Relaxed surfaces of AsPO5 (C2/c)

Miller indices refer to the conventional cell with roughly a = 6.4 Å, b = 7.7 Å, c = 6.5 Å, beta = 115.5°. A slab's termination, or an adsorbate's site, needn't be the most stable one. Unless it was free, the lattice is the bulk crystal's, which may come from another functional.

A (110) slab (6 As, 30 O and 6 P atoms), relaxed in r2SCAN+rVV10:
42
Lattice="5.0335 0 0 -1.6927 6.2902 0 0 0 29.018" pbc="T T F"
O -0.25 2.357 6.88
P -0.467 2.938 8.185
O 3.221 3.787 8.281
O 0.622 3.958 8.702
O 2.215 5.819 9.316
O 4.472 1.9 9.397
As 2.129 4.026 9.662
As 3.145 0.918 10.016
O 2.026 2.241 10.046
O -0.099 6.263 10.42
O 3.607 4.184 10.927
O 1.121 4.224 11.23
P -0.208 5.009 11.317
O 3.855 0.787 11.637
O -0.385 5.491 12.779
P 3.55 1.314 13.048
O 2.208 2.062 13.017
O -0.351 2.268 13.418
O 3.489 0.133 14.019
O 1.285 4.043 14.147
As 1.149 2.327 14.509
As 0.302 5.473 14.509
O 1.013 0.612 14.87
O -1.191 4.522 14.999
O 2.648 2.387 15.6
O 0.09 2.593 16.001
P 3.781 3.341 15.97
O 0.99 5.454 16.239
O 3.476 3.868 17.381
P 0.812 5.936 17.701
O 1.177 0.431 17.788
O 3.724 0.471 18.091
O 0.704 4.683 18.598
O 0.272 2.414 18.972
As -0.847 3.737 19.002
As 0.168 0.629 19.356
O 2.859 2.755 19.621
O 3.423 5.127 19.702
O 1.675 0.697 20.316
O 4.11 0.868 20.737
P 2.764 1.717 20.833
O 2.548 2.298 22.138

A (011) slab (10 As, 50 O and 10 P atoms), relaxed in r2SCAN+rVV10:
70
Lattice="6.3379 0 0 -2.6887 9.8172 0 0 0 24.9137" pbc="T T F"
O 4.648 5.781 5.971
O 1.514 7.386 6.536
O 1.889 0.247 6.72
P -1.219 4.978 7.07
O 0.377 4.551 7.181
O 4.697 3.434 7.255
P 0.96 0.156 7.822
O -0.174 1.334 7.797
As 2.045 8.133 7.831
O 3.696 8.681 7.834
As -0.014 3.04 8.02
O 1.775 2.925 8.432
O -1.484 5.661 8.497
O 1.181 9.469 8.456
O 1.495 0.187 9.314
O 2.174 7.04 9.254
O -0.553 3.353 9.601
O 3.594 1.756 9.705
P 2.568 2.899 9.744
O 3.297 4.216 9.951
As 3.166 0.014 10.06
As -1.307 4.903 10.127
O 0.426 5.56 10.279
P 1.169 6.88 10.427
O 0.165 8.05 10.407
O 2.244 9.661 10.714
O 1.579 2.692 10.906
O 4.322 6.34 10.854
O 2.522 0.357 11.667
O -1.041 4.075 11.752
O 1.929 6.846 11.754
O -2.305 8.445 12.028
P 3.008 9.601 12.04
O 0.092 1.11 12.265
As 1.825 1.793 12.457
As 3.649 6.702 12.457
O 3.557 2.476 12.649
P 4.29 3.802 12.874
O 3.265 4.958 12.886
O 1.127 3.229 13.247
O -0.968 6.557 13.159
O 2.002 9.328 13.162
O 2.071 0.894 14.008
O 2.976 7.063 14.06
O 5.055 3.742 14.2
O 0.795 5.353 14.507
P -0.208 6.523 14.486
O 0.534 7.844 14.635
As 2.268 8.5 14.786
As 0.483 3.572 14.854
O -2.337 9.187 14.963
P 1.081 0.687 15.17
O 0.055 1.83 15.209
O 4.202 0.233 15.312
O 2.154 3.399 15.6
O -1.213 6.363 15.66
O 2.445 7.742 16.416
O 1.875 0.661 16.482
O -0.22 3.934 16.457
As 3.663 0.546 16.894
O 3.823 2.252 17.116
P 2.689 3.429 17.092
O 3.602 4.722 17.079
As -1.085 5.27 17.083
O 5.29 0.152 17.659
O 0.584 8.853 17.733
P 2.179 8.425 17.844
O 1.76 3.338 18.193
O -0.554 6.017 18.377
O 2.651 7.622 18.942

A (11-1) slab (6 As, 30 O and 6 P atoms), relaxed in r2SCAN+rVV10 with the first 14 atoms held:
42
Lattice="5.0335 0 0 2.2975 6.5758 0 0 0 26.9128" pbc="T T F"
O 5.036 4.482 11.383
As 5.985 3.185 12.109
O 1.901 1.888 12.835
O 4.495 2.875 13.131
O 1.673 4.345 13.381
O 5.176 6.326 13.473
O 0.335 0.057 13.6
P 6.497 5.73 13.995
As 1.798 0.958 14.33
P 4.43 2.763 14.666
O 3.261 1.859 15.06
O 5.751 2.166 15.188
O 4.221 4.147 15.279
O 6.432 5.618 15.53
O 1.908 1.493 6.267
As 2.046 1.055 7.786
O 5.253 6.268 8.254
O 0.494 0.855 8.627
O 2.834 2.232 8.876
O 6.213 4.111 8.95
O 3.651 4.537 9.103
P 2.517 3.609 9.523
As 5.142 5.357 9.863
P 0.44 0.659 10.199
O 6.641 6.274 10.519
O 1.797 0.09 10.638
O 5.244 2.031 10.797
O 2.442 3.475 11.035
O 1.693 0.024 15.823
As 4.949 5.325 16.628
O 5.982 3.953 17.135
O 3.55 4.845 17.626
O 4.389 2.055 17.942
O 5.707 6.37 17.867
O 1.842 1.647 18.148
As 5.849 3.028 18.556
P 3.3 1.147 18.667
P 3.446 4.72 19.213
O 2.247 3.746 19.45
O 4.794 3.935 19.66
O 3.36 5.986 19.93
O 3.473 1.06 20.109

A (100) slab (8 As, 40 O and 8 P atoms), relaxed in r2SCAN+rVV10:
56
Lattice="6.514 0 0 0 7.8214 0 0 0 24.7406" pbc="T T F"
O 1.086 0.512 6.819
O 4.343 7.309 6.819
O 2.818 2.275 7.452
O 6.075 5.546 7.452
O 4.951 3.269 7.828
O 1.694 4.553 7.828
P 1.605 1.33 7.892
P 4.862 6.492 7.892
As 3.297 3.812 8.217
As 0.04 4.009 8.217
O 0.562 2.343 8.564
O 3.819 5.479 8.564
O 2.211 0.565 9.131
O 5.468 7.256 9.131
O 3.003 3.485 9.927
O 6.26 4.337 9.927
O 4.643 1.663 10.285
O 1.386 6.158 10.285
As 1.921 0.025 10.818
As 5.178 7.796 10.818
O 0.286 0.682 10.892
O 3.543 7.14 10.892
P 3.585 2.518 11.005
P 0.328 5.304 11.005
O 2.448 1.644 11.542
O 5.705 6.178 11.542
O 4.195 3.378 12.093
O 0.938 4.444 12.093
O 4.908 0.533 12.648
O 1.651 7.288 12.648
O 0.142 2.267 13.199
O 3.399 5.555 13.199
P 5.519 1.393 13.736
P 2.262 6.428 13.736
O 2.304 3.229 13.849
O 5.561 4.592 13.849
As 0.668 3.886 13.923
As 3.925 3.936 13.923
O 4.461 2.247 14.456
O 1.204 5.574 14.456
O 6.101 0.426 14.814
O 2.844 7.396 14.814
O 0.379 3.346 15.609
O 3.636 4.476 15.609
O 2.028 1.568 16.177
O 5.285 6.253 16.177
As 5.807 0.099 16.524
As 2.55 7.723 16.524
P 0.985 2.581 16.848
P 4.242 5.241 16.848
O 4.153 0.642 16.913
O 0.896 7.179 16.913
O 6.286 1.636 17.289
O 3.029 6.186 17.289
O 1.504 3.399 17.922
O 4.761 4.423 17.922
